Relaxed surfaces of HfSc15O24 (R-3)

Miller indices refer to the conventional cell with roughly a = 13.9 Å, c = 8.5 Å. A slab's termination, or an adsorbate's site, needn't be the most stable one. Unless it was free, the lattice is the bulk crystal's, which may come from another functional.

A (0001) slab (4 Hf, 96 O and 60 Sc atoms), relaxed in r2SCAN:
160
Lattice="13.9356 0 0 6.9678 12.0685 0 0 0 25.5608" pbc="T T F"
O 12.285 0.924 7.554
O 1.626 0.967 7.554
O 6.993 10.177 7.554
O 13.7 3.972 7.904
O 17.581 9.878 7.904
O 10.526 10.287 7.904
O 12.343 6.919 7.999
O 15.707 7.23 7.999
O 13.756 9.988 7.999
O 5.126 0.747 8.075
O 10.726 4.066 8.075
O 5.052 7.256 8.075
Hf 0 0 8.293
Sc 14.13 5.905 8.329
Sc 11.985 8.948 8.329
Sc 15.692 9.284 8.329
Sc 15.362 2.859 8.443
Sc 8.731 9.404 8.443
Sc 17.714 11.874 8.443
Sc 3.263 0.149 8.593
Sc 12.176 2.751 8.593
Sc 10.552 6.008 8.553
Sc 17.392 6.134 8.553
Sc 5.465 9.169 8.593
Sc 13.863 11.995 8.553
Sc 5.231 2.654 8.812
Sc 9.022 3.203 8.812
Sc 6.651 6.212 8.812
O 7.265 2.082 8.974
O 5.139 4.736 8.974
O 8.5 5.25 8.974
O 15.863 4.758 9.182
O 10.125 8.021 9.182
O 15.82 11.359 9.182
O 10.373 1.671 9.321
O 3.228 2.25 9.321
O 7.302 8.148 9.321
O 13.963 1.796 9.533
O 8.509 11.147 9.533
O 19.335 11.194 9.533
O 13.861 6.222 10.357
O 15.552 8.893 10.357
O 12.394 9.022 10.357
O 10.702 5.81 10.626
O 17.489 6.364 10.626
O 13.616 11.964 10.626
O 3.797 0.001 10.772
O 12.037 3.288 10.772
O 5.07 8.78 10.772
O 5.398 2.786 10.885
O 8.823 3.282 10.885
O 6.682 6 10.885
Sc 7.253 1.865 11.12
Sc 4.956 4.855 11.12
Sc 8.694 5.349 11.12
Sc 15.7 5.283 11.148
Sc 10.661 7.899 11.148
Sc 15.446 10.955 11.148
Sc 3.465 1.976 11.357
Sc 10.492 2.013 11.357
Hf 13.936 8.046 11.388
Sc 6.946 8.08 11.357
Sc 13.666 2.136 11.549
Sc 19.188 10.767 11.549
Sc 8.953 11.234 11.549
Sc 12.443 5.119 11.563
Sc 17.216 8.217 11.563
Sc 12.147 10.801 11.563
O 12.096 0.761 11.855
O 1.579 1.213 11.855
O 7.229 10.095 11.855
O 8.87 0.742 11.975
O 3.175 4.017 11.975
O 8.859 7.31 11.975
O 14.258 4.123 12.084
O 10.377 9.727 12.084
O 17.171 10.287 12.084
O 15.484 7.084 12.382
O 12.328 7.186 12.382
O 13.995 9.868 12.382
O 6.909 2.201 13.179
O 8.575 4.883 13.179
O 5.42 4.985 13.179
O 3.732 1.782 13.476
O 10.526 2.341 13.476
O 6.645 7.946 13.476
O 12.045 4.758 13.585
O 17.728 8.052 13.585
O 12.034 11.327 13.585
O 13.674 1.974 13.706
O 19.325 10.856 13.706
O 8.808 11.308 13.706
Sc 11.951 0.835 14.011
Sc 1.715 1.302 14.011
Sc 8.756 1.267 13.998
Sc 3.687 3.852 13.998
Sc 8.46 6.95 13.998
Sc 7.238 9.932 14.011
Hf 6.968 4.023 14.173
Sc 13.957 3.989 14.204
Sc 10.411 10.056 14.204
Sc 17.438 10.093 14.204
Sc 5.457 1.114 14.412
Sc 10.242 4.169 14.412
Sc 12.209 6.72 14.44
Sc 5.204 6.785 14.412
Sc 15.947 7.213 14.44
Sc 13.651 10.204 14.44
O 14.222 6.068 14.676
O 12.08 8.787 14.676
O 15.505 9.282 14.676
O 10.139 -0.001 14.789
O 1.898 3.288 14.789
O 8.867 8.781 14.789
O 7.288 0.105 14.935
O 3.415 5.705 14.935
O 10.201 6.259 14.935
O 8.51 3.046 15.204
O 5.351 3.176 15.204
O 7.043 5.846 15.204
O 1.569 0.874 16.028
O 12.394 0.921 16.028
O 6.941 10.273 16.028
O 13.601 3.92 16.239
O 17.675 9.819 16.239
O 10.53 10.398 16.239
O 5.084 0.71 16.379
O 10.779 4.048 16.379
O 5.041 7.311 16.379
O 12.403 6.818 16.586
O 15.764 7.332 16.586
O 13.639 9.986 16.586
Sc 14.253 5.857 16.749
Sc 11.881 8.866 16.749
Sc 15.673 9.415 16.749
Sc 7.041 0.074 17.008
Sc 15.438 2.9 16.967
Sc 3.511 5.934 17.008
Sc 10.351 6.061 17.008
Sc 8.728 9.317 16.967
Sc 17.641 11.92 16.967
Sc 3.189 0.194 17.118
Sc 12.173 2.665 17.118
Sc 5.541 9.209 17.118
Sc 5.211 2.784 17.232
Sc 8.919 3.121 17.232
Sc 6.773 6.163 17.232
Hf 0 0 17.268
O 15.852 4.813 17.485
O 10.178 8.003 17.485
O 15.777 11.322 17.485
O 7.147 2.081 17.562
O 5.196 4.839 17.562
O 8.56 5.149 17.562
O 10.377 1.782 17.657
O 3.322 2.191 17.657
O 7.204 8.096 17.657
O 13.911 1.892 18.007
O 8.618 11.144 18.007
O 19.278 11.101 18.007

A (40-41) slab (4 Hf, 96 O and 60 Sc atoms), relaxed in r2SCAN:
160
Lattice="13.9356 0 0 6.9678 12.0742 0 0 0 25.5601" pbc="T T F"
O 5.149 1.044 7.566
O 1.781 1.074 7.554
O 3.511 3.945 7.579
O 7.029 3.81 7.885
O 14.099 4.207 7.859
O 10.219 10.091 7.852
O 10.271 4.089 7.993
O 12.291 6.902 7.974
O 8.854 7.167 7.991
O 8.592 1.264 8.088
O 15.488 6.872 8.051
O 7.22 10.035 8.066
Sc 3.496 1.983 8.292
Sc 12.214 4.789 8.34
Sc 8.491 5.128 8.347
Sc 10.641 8.198 8.343
Sc 11.964 11.201 8.308
Sc 14.295 2.237 8.432
Hf 13.903 8.088 8.446
Sc 5.211 4.622 8.454
Sc 8.752 11.351 8.523
Sc 6.707 1.865 8.584
Sc 10.339 2.077 8.588
Sc 15.933 4.902 8.573
Sc 7.107 8.089 8.597
Sc 15.558 11.391 8.728
Sc 19.45 10.847 8.821
Sc 17.1 7.87 8.896
O 18.939 8.804 8.927
O 17.743 11.994 8.881
O 12.317 2.706 9.117
O 6.627 6.103 9.135
O 15.639 9.319 9.085
O 13.833 0.351 9.337
O 3.813 5.947 9.326
O 12.34 9.313 9.25
O 13.652 11.852 9.366
O 3.504 0.138 9.507
O 1.873 2.921 9.537
O 5.057 2.951 9.558
O 12.086 5.162 10.333
O 8.855 5.016 10.361
O 10.347 7.879 10.361
O 10.127 2.095 10.617
O 14.014 7.753 10.587
O 7.219 8.284 10.616
O 7.292 2.022 10.824
O 15.538 5.321 10.781
O 8.505 10.781 10.8
O 17.16 8.069 10.94
O 19.286 10.79 10.873
O 15.84 11.3 10.866
Sc 10.679 0.132 11.119
Sc 11.959 3.167 11.122
Sc 7.209 6.183 11.13
Sc 5.211 8.701 11.18
Sc 12.195 8.776 11.189
Sc 15.403 9.232 11.193
Hf 0.048 0.002 11.342
Sc 6.963 0.033 11.375
Sc 3.48 5.975 11.373
Sc 10.451 6.029 11.368
Sc 5.466 2.823 11.533
Sc 15.707 3.347 11.528
Sc 13.712 5.883 11.526
Sc 10.225 11.934 11.494
Sc 8.695 3.297 11.565
Sc 8.98 8.915 11.568
O 1.61 1.245 11.809
O 5.061 0.811 11.867
O 12.378 1.252 11.92
O 3.756 3.973 11.876
O 5.397 6.76 11.967
O 13.621 10.075 12.007
O 13.69 3.785 12.052
O 6.9 4.373 12.143
O 10.756 9.974 12.082
O 12.023 6.994 12.348
O 10.516 4.151 12.385
O 8.795 6.906 12.379
O 15.848 9.098 13.213
O 19.077 9.186 13.182
O 17.355 11.941 13.175
O 7.036 11.72 13.417
O 7.213 0.233 13.508
O 17.115 6.118 13.478
O 8.525 2.766 13.64
O 14.251 6.017 13.553
O 8.539 9.332 13.593
O 3.212 0.045 13.684
O 1.907 3.207 13.693
O 5.358 2.773 13.751
Sc 5.196 0.671 14.032
Sc 12.209 0.721 13.995
Sc 1.502 1.195 14.027
Sc 4.956 7.177 13.992
Sc 14.159 10.21 14.034
Sc 3.71 4.158 14.067
Hf 6.92 4.016 14.218
Sc 13.941 3.985 14.186
Sc 10.456 10.117 14.187
Sc 17.42 10.063 14.192
Sc 8.944 0.852 14.438
Sc 10.225 3.886 14.441
Sc 12.468 6.86 14.367
Sc 15.676 7.317 14.372
Sc 8.724 7.391 14.381
Sc 6.727 9.91 14.43
O 10.712 8.023 14.62
O 13.612 1.996 14.736
O 12.031 4.792 14.694
O 8.585 5.302 14.687
O 5.431 5.312 14.76
O 12.333 10.772 14.78
O 10.776 1.923 14.943
O 6.717 7.808 14.944
O 13.857 8.339 14.973
O 17.524 8.214 15.199
O 15.785 10.93 15.227
O 19.016 11.076 15.199
O 1.91 1.067 16.002
O 5.094 1.097 16.023
O 3.464 3.88 16.054
O 7.07 3.667 16.223
O 14.219 4.241 16.194
O 10.122 10.146 16.234
O 15.531 6.779 16.31
O 8.586 1.312 16.444
O 7.309 9.989 16.425
O 12.232 6.773 16.475
O 8.932 7.288 16.633
O 10.128 4.098 16.679
Sc 8.421 5.246 16.739
Sc 10.771 8.222 16.665
Sc 12.313 4.701 16.832
Sc 10.565 1.941 16.972
Sc 14.196 2.153 16.976
Sc 5.184 4.741 17.037
Sc 6.829 8.003 16.963
Sc 11.939 11.19 16.987
Sc 6.609 1.781 17.128
Hf 13.968 8.005 17.114
Sc 8.725 11.471 17.106
Sc 17.23 7.895 17.217
Sc 19.38 10.964 17.213
Sc 15.657 11.303 17.22
Sc 3.472 2.035 17.269
Sc 15.907 4.891 17.252
O 12.311 2.755 17.472
O 6.716 6.058 17.494
O 12.384 9.221 17.51
O 19.017 8.925 17.569
O 15.58 9.19 17.586
O 17.6 12.004 17.568
O 13.874 0.209 17.675
O 3.717 6.002 17.708
O 13.772 11.885 17.701
O 3.456 0.073 17.981
O 5.187 2.944 18.006
O 1.819 2.974 17.994
